Relaxed structures from a DFT study of the etch step HBr(g) → Br (on 3 In) + H (on 1 O) (HBr splitting its H-Br bond, starting over In and O) on bare bixbyite In2O3(111)

They can include metastable forms and reference structures, such as a clean host or a free molecule. Learned potentials proposed many of the starting structures, and made any amorphous part.

A slab (BrHIn48O72), relaxed in r2SCAN+rVV10 with the first 40 atoms held:
122
Lattice="14.3236 0 0 -7.1618 12.4046 0 0 0 25" pbc="T T F"
O -0.072 6.263 6
O 1.769 9.211 6
O -1.705 9.331 6
O 3.417 6.011 6.369
O -3.668 6.436 6.37
O 0.243 12.359 6.369
O 10.505 0.03 6.508
O 8.788 2.981 6.468
O 1.933 3.287 6.508
O 5.347 3.3 6.468
O 7.343 6.12 6.468
O 9.039 9.083 6.508
In -0.003 8.268 6.784
In 6.966 1.944 6.857
In 9.152 5.06 6.857
In 5.36 5.396 6.857
In -1.804 5.543 6.966
In 3.259 8.071 6.965
In -1.463 11.191 6.966
In 10.611 2.016 7.104
In 3.6 2.203 7.105
In 1.517 5.307 7.093
In 7.267 8.181 7.105
In -3.327 8.433 7.094
In 1.802 11.065 7.093
In 0.326 2.225 7.333
In -5.4 11.005 7.333
In 5.066 11.575 7.333
O 1.904 0.682 7.372
O 12.775 1.308 7.37
O 6.798 10.41 7.373
O 5.116 0.781 7.595
O 11.085 4.04 7.595
O 5.277 7.579 7.595
O -0.346 4.232 7.854
O 3.665 9.989 7.854
O -3.326 10.585 7.854
O 1.596 7.308 8.069
O -1.633 7.364 8.07
O 0.03 10.133 8.069
O 8.805 5.167 8.949
O 7.208 2.213 8.95
O 5.45 5.049 8.954
O 10.523 1.816 9.233
O 3.475 2.388 9.231
O 7.489 8.205 9.232
O 1.925 4.872 9.38
O -3.924 8.291 9.358
O 1.976 11.641 9.351
O 0.288 1.974 9.479
O -5.604 11.14 9.472
O 5.285 11.677 9.468
In 5.601 7.108 9.74
In 2.054 0.832 9.8
In 5.357 1.28 9.773
In 10.53 3.986 9.754
In 6.85 10.215 9.8
In 12.563 1.337 9.884
In -0.005 4.13 9.982
In 7.158 4.144 9.97
In -3.584 10.331 9.964
In 3.571 10.348 9.972
In 8.694 1.154 10.149
In 1.742 6.931 10.129
In -2.05 7.439 10.114
In 0.302 10.456 10.129
In 3.787 4.281 10.194
In 8.973 6.974 10.184
O -1.596 9.523 10.449
O -0.308 6.279 10.487
O 1.926 9.005 10.515
O 5.188 9.016 10.547
O -1.938 3.369 10.618
O -3.263 12.373 10.57
O 6.823 0.068 10.732
O 10.856 5.878 10.71
O 3.805 6.451 10.718
O 5.507 3.126 10.985
O 8.864 3.268 10.97
O 7.097 6.081 10.985
O 1.654 0.937 11.852
O 7.078 10.558 11.882
O 12.656 0.876 11.963
O 0.335 4.035 12.106
O -3.851 10.098 12.086
O 3.611 10.694 12.104
O 9.053 0.76 12.207
O 9.198 7.496 12.342
O 3.235 4.228 12.357
O 0.33 10.234 12.42
In -0.325 6.052 12.624
O 1.542 6.988 12.607
O -1.918 7.586 12.573
In -1.771 9.669 12.588
In 2.098 9.17 12.69
In 5.362 9.501 12.737
In 10.723 6.073 12.84
In 3.685 6.248 12.845
In -3.797 12.251 12.84
In 7.159 0.033 12.925
In -1.548 2.954 12.875
In 0.057 0.041 13.05
In 1.807 2.745 12.986
In 8.623 9.491 12.964
In 10.909 0.191 13.079
In 8.947 2.885 13.065
In 5.188 3.198 13.089
In 7.356 6.315 13.084
O -1.936 4.983 13.444
O 3.825 8.234 13.44
O -1.857 11.582 13.424
O 6.99 2.143 13.469
O 8.979 4.982 13.482
O 5.529 5.292 13.473
O 3.663 1.838 13.581
O 10.882 2.266 13.614
O 6.922 8.321 13.572
O 0.064 1.99 13.934
O -5.472 11.364 13.911
O 5.454 11.42 14.056
Br 1.96 11.486 14.938
H 5.464 11.323 15.015

A slab (BrHIn48O72), relaxed in r2SCAN+rVV10 with the first 40 atoms held:
122
Lattice="14.3236 0 0 -7.1618 12.4046 0 0 0 25" pbc="T T F"
O -0.072 6.263 6
O 1.769 9.211 6
O -1.705 9.331 6
O 3.417 6.011 6.369
O -3.668 6.436 6.37
O 0.243 12.359 6.369
O 10.505 0.03 6.508
O 8.788 2.981 6.468
O 1.933 3.287 6.508
O 5.347 3.3 6.468
O 7.343 6.12 6.468
O 9.039 9.083 6.508
In -0.003 8.268 6.784
In 6.966 1.944 6.857
In 9.152 5.06 6.857
In 5.36 5.396 6.857
In -1.804 5.543 6.966
In 3.259 8.071 6.965
In -1.463 11.191 6.966
In 10.611 2.016 7.104
In 3.6 2.203 7.105
In 1.517 5.307 7.093
In 7.267 8.181 7.105
In -3.327 8.433 7.094
In 1.802 11.065 7.093
In 0.326 2.225 7.333
In -5.4 11.005 7.333
In 5.066 11.575 7.333
O 1.904 0.682 7.372
O 12.775 1.308 7.37
O 6.798 10.41 7.373
O 5.116 0.781 7.595
O 11.085 4.04 7.595
O 5.277 7.579 7.595
O -0.346 4.232 7.854
O 3.665 9.989 7.854
O -3.326 10.585 7.854
O 1.596 7.308 8.069
O -1.633 7.364 8.07
O 0.03 10.133 8.069
O 8.801 5.171 8.946
O 7.214 2.204 8.956
O 5.461 5.054 8.953
O 10.525 1.822 9.233
O 3.471 2.382 9.239
O 7.492 8.197 9.224
O 1.973 11.641 9.342
O 1.924 4.868 9.391
O -3.926 8.29 9.357
O 0.296 1.988 9.477
O -5.604 11.149 9.466
O 5.288 11.686 9.473
In 10.511 3.997 9.738
In 2.039 0.829 9.82
In 5.362 1.271 9.782
In 5.604 7.126 9.751
In 6.844 10.201 9.792
In 12.567 1.348 9.856
In 0 4.134 9.974
In 7.162 4.139 9.97
In -3.594 10.332 9.969
In 3.569 10.339 9.975
In 1.744 6.929 10.128
In -2.051 7.44 10.115
In 0.302 10.457 10.13
In 8.708 1.143 10.172
In 3.807 4.289 10.173
In 8.969 6.977 10.186
O -1.605 9.527 10.443
O -0.309 6.258 10.501
O 1.906 8.991 10.501
O -1.944 3.411 10.572
O 5.186 9.027 10.563
O -3.286 12.387 10.6
O 10.855 5.881 10.712
O 3.808 6.453 10.705
O 6.831 0.07 10.755
O 5.51 3.122 10.982
O 8.869 3.268 10.973
O 7.099 6.076 10.987
O 7.149 10.5 11.838
O 1.578 0.941 11.893
O 12.733 1.002 11.945
O 0.299 3.958 12.148
O -3.847 10.09 12.092
O 3.538 10.695 12.075
O 9.105 0.767 12.231
O 3.253 4.252 12.328
O 9.204 7.492 12.341
O 0.321 10.215 12.41
In -0.32 6.063 12.633
O 1.549 6.964 12.602
O -1.914 7.586 12.572
In -1.77 9.677 12.585
In 2.1 9.17 12.677
In -1.642 3.007 12.768
In 10.719 6.083 12.839
In 3.718 6.273 12.835
In 5.356 9.596 12.838
In 1.872 2.762 12.898
In -3.803 12.237 12.855
In 7.201 0.014 12.959
In 8.631 9.471 12.983
In 7.151 12.326 13.038
In 10.983 0.153 13.14
In 8.962 2.87 13.069
In 5.217 3.199 13.083
In 7.36 6.321 13.088
O 3.823 8.245 13.437
O -1.854 11.592 13.421
O 7.001 2.14 13.471
O -1.93 4.996 13.45
O 8.987 4.976 13.479
O 5.535 5.287 13.475
O 3.66 1.85 13.57
O 10.903 2.274 13.635
O 6.924 8.315 13.579
O -5.464 11.368 13.916
O 5.452 11.451 13.939
O 0.1 2.005 14.06
Br 1.845 11.516 14.949
H 0.054 1.964 15.022
